Relaxed structures: Fm-3m Pt(111) on P4/nmm Ba2OTe(001)

15 cells of Pt(111) on 4 of Ba2OTe(001), with [31-4] along [100]; the film is strained by +2.5% and −1.4% in the plane and −0.6% along its normal. The learned potential PET-MAD placed the film on the substrate, for up to three pairs of terminations. DFT then relaxed up to 6 Å on each side of the interface, with the rest of the substrate held and the rest of the film rigid, and the same atoms of each slab alone.

The interface (Ba32O16Pt90Te16), relaxed in r2SCAN+rVV10:
154
Lattice="10.0835 0 0 0 10.0835 0 0 0 44.8" pbc="T T F"
Ba 0.003 2.524 7.178
Ba 5.045 2.524 7.178
Ba 0.003 7.565 7.178
Ba 5.045 7.565 7.178
Te 2.523 0.003 7.499
Te 7.565 0.003 7.499
Te 2.523 5.045 7.499
Te 7.565 5.045 7.499
O 0.005 2.526 9.558
O 5.047 2.526 9.558
O 0.005 7.567 9.558
O 5.047 7.567 9.558
Ba 5.036 0 10.464
Ba 10.078 0 10.464
Ba 2.514 2.521 10.459
Ba 7.556 2.521 10.459
Ba 5.036 5.042 10.464
Ba 10.078 5.042 10.464
Ba 2.514 7.563 10.459
Ba 7.556 7.563 10.459
O 2.521 0 11.34
O 7.563 0 11.34
O 2.521 5.042 11.34
O 7.563 5.042 11.34
Te 0 2.521 13.425
Te 5.042 2.521 13.425
Te 0 7.563 13.425
Te 5.042 7.563 13.425
Ba 2.521 0 13.779
Ba 7.563 0 13.779
Ba 2.521 5.042 13.779
Ba 7.563 5.042 13.779
Ba 0 2.521 17.093
Ba 5.042 2.521 17.093
Ba 0 7.563 17.093
Ba 5.042 7.563 17.093
Te 2.521 0 17.447
Te 7.563 0 17.447
Te 2.521 5.042 17.447
Te 7.563 5.042 17.447
O 0 2.521 19.532
O 5.042 2.521 19.532
O 0 7.563 19.532
O 5.042 7.563 19.532
Ba 7.545 2.502 20.343
Ba 10.078 5.048 20.343
Ba 2.54 2.505 20.392
Ba 5.039 5.041 20.435
Ba 2.518 7.544 20.392
Ba 7.556 7.55 20.434
Ba 0 10.057 20.398
Ba 5.036 10.074 20.391
O 7.566 0.016 21.2
O 2.474 5.008 21.199
O 7.597 4.977 21.2
O 2.507 10.069 21.204
Te 4.935 2.49 23.465
Te 5.113 7.444 23.465
Te 10.074 7.628 23.459
Ba 7.563 5 23.713
Ba 2.486 5.086 23.711
Ba 2.616 9.95 23.71
Ba 7.472 10.069 23.711
Te 0.026 2.435 24.157
Pt 4.35 2.264 26.111
Pt 5.574 6.957 26.131
Pt 0.184 8.182 26.112
Pt 9.616 0.777 26.321
Pt 1.672 2.909 26.316
Pt 8.952 3.576 26.379
Pt 2.9 7.623 26.391
Pt 4.903 9.629 26.39
Pt 6.954 1.556 26.472
Pt 6.253 4.243 26.457
Pt 3.634 4.95 26.495
Pt 0.887 5.573 26.47
Pt 8.286 6.277 26.463
Pt 7.576 8.895 26.492
Pt 2.224 0.212 26.58
Pt 3.089 3.325 28.599
Pt 9.197 9.432 28.6
Pt 3.819 0.704 28.663
Pt 1.069 1.371 28.697
Pt 8.481 2.001 28.682
Pt 5.758 2.698 28.689
Pt 0.439 4.041 28.68
Pt 7.854 4.669 28.667
Pt 5.157 5.428 28.682
Pt 2.442 6.052 28.711
Pt 9.826 6.764 28.689
Pt 7.094 7.367 28.681
Pt 4.439 8.084 28.653
Pt 1.735 8.703 28.665
Pt 6.47 10.081 28.711
Pt 8.028 0.465 30.915
Pt 5.333 1.142 30.901
Pt 2.653 1.82 30.89
Pt 10.035 2.486 30.891
Pt 7.342 3.153 30.91
Pt 4.639 3.836 30.885
Pt 1.972 4.491 30.915
Pt 9.367 5.178 30.91
Pt 6.689 5.831 30.897
Pt 3.998 6.531 30.897
Pt 1.295 7.187 30.901
Pt 8.685 7.881 30.885
Pt 5.989 8.523 30.896
Pt 3.302 9.219 30.908
Pt 0.617 9.868 30.891
Pt 2.179 0.258 33.12
Pt 9.573 0.93 33.12
Pt 6.884 1.603 33.12
Pt 4.196 2.275 33.12
Pt 1.506 2.947 33.12
Pt 8.901 3.619 33.12
Pt 6.212 4.292 33.12
Pt 3.523 4.964 33.12
Pt 0.834 5.636 33.12
Pt 8.229 6.308 33.12
Pt 5.54 6.98 33.12
Pt 2.851 7.653 33.12
Pt 0.162 8.325 33.12
Pt 7.557 8.997 33.12
Pt 4.868 9.669 33.12
Pt 6.427 0.045 35.351
Pt 3.738 0.718 35.351
Pt 1.05 1.39 35.351
Pt 8.444 2.062 35.351
Pt 5.755 2.734 35.351
Pt 3.066 3.407 35.351
Pt 0.377 4.079 35.351
Pt 7.772 4.751 35.351
Pt 5.083 5.423 35.351
Pt 2.394 6.096 35.351
Pt 9.789 6.768 35.351
Pt 7.1 7.44 35.351
Pt 4.411 8.112 35.351
Pt 1.722 8.784 35.351
Pt 9.116 9.457 35.351
Pt 7.987 0.506 37.624
Pt 5.298 1.179 37.624
Pt 2.61 1.851 37.624
Pt 10.004 2.523 37.624
Pt 7.315 3.195 37.624
Pt 4.626 3.868 37.624
Pt 1.937 4.54 37.624
Pt 9.332 5.212 37.624
Pt 6.643 5.884 37.624
Pt 3.954 6.557 37.624
Pt 1.265 7.229 37.624
Pt 8.66 7.901 37.624
Pt 5.971 8.573 37.624
Pt 3.282 9.245 37.624
Pt 0.593 9.918 37.624

The strained slab of Fm-3m Pt(111) alone (Pt90), relaxed in r2SCAN+rVV10:
90
Lattice="10.0835 0 0 0 10.0835 0 0 0 25.6" pbc="T T F"
Pt 2.261 0.181 7.219
Pt 9.656 0.854 7.219
Pt 6.967 1.525 7.219
Pt 4.278 2.197 7.219
Pt 1.589 2.871 7.219
Pt 8.984 3.543 7.22
Pt 6.295 4.215 7.22
Pt 3.606 4.886 7.219
Pt 0.917 5.56 7.219
Pt 8.312 6.231 7.219
Pt 5.623 6.904 7.22
Pt 2.934 7.576 7.219
Pt 0.245 8.249 7.219
Pt 7.639 8.92 7.219
Pt 4.95 9.592 7.219
Pt 3.786 0.661 9.484
Pt 1.097 1.335 9.484
Pt 8.492 2.007 9.483
Pt 5.803 2.678 9.483
Pt 3.115 3.35 9.484
Pt 0.426 4.024 9.483
Pt 7.82 4.696 9.484
Pt 5.131 5.367 9.484
Pt 2.443 6.039 9.484
Pt 9.838 6.713 9.483
Pt 7.148 7.384 9.484
Pt 4.458 8.056 9.484
Pt 1.77 8.729 9.484
Pt 9.165 9.402 9.483
Pt 6.476 10.073 9.484
Pt 8.026 0.449 11.701
Pt 5.337 1.121 11.701
Pt 2.648 1.792 11.702
Pt 10.042 2.466 11.702
Pt 7.353 3.138 11.701
Pt 4.665 3.809 11.701
Pt 1.976 4.481 11.701
Pt 9.37 5.155 11.702
Pt 6.681 5.827 11.702
Pt 3.992 6.498 11.702
Pt 1.304 7.171 11.702
Pt 8.698 7.844 11.701
Pt 6.009 8.516 11.702
Pt 3.32 9.187 11.702
Pt 0.631 9.86 11.702
Pt 2.178 0.244 13.916
Pt 9.572 0.916 13.916
Pt 6.883 1.588 13.916
Pt 4.195 2.26 13.916
Pt 1.506 2.933 13.916
Pt 8.9 3.605 13.916
Pt 6.211 4.277 13.916
Pt 3.522 4.949 13.916
Pt 0.833 5.621 13.916
Pt 8.228 6.294 13.916
Pt 5.539 6.966 13.916
Pt 2.85 7.638 13.916
Pt 0.161 8.31 13.916
Pt 7.556 8.983 13.916
Pt 4.867 9.655 13.916
Pt 6.426 0.031 16.148
Pt 3.737 0.703 16.148
Pt 1.049 1.375 16.148
Pt 8.443 2.048 16.148
Pt 5.754 2.72 16.148
Pt 3.065 3.392 16.148
Pt 0.376 4.064 16.148
Pt 7.771 4.737 16.148
Pt 5.082 5.409 16.148
Pt 2.393 6.081 16.148
Pt 9.788 6.753 16.148
Pt 7.099 7.426 16.148
Pt 4.41 8.098 16.148
Pt 1.721 8.77 16.148
Pt 9.115 9.442 16.148
Pt 7.986 0.492 18.421
Pt 5.298 1.164 18.421
Pt 2.609 1.837 18.421
Pt 10.003 2.509 18.421
Pt 7.314 3.181 18.421
Pt 4.625 3.853 18.421
Pt 1.936 4.525 18.421
Pt 9.331 5.198 18.421
Pt 6.642 5.87 18.421
Pt 3.953 6.542 18.421
Pt 1.264 7.214 18.421
Pt 8.659 7.886 18.421
Pt 5.97 8.559 18.421
Pt 3.281 9.231 18.421
Pt 0.592 9.903 18.421
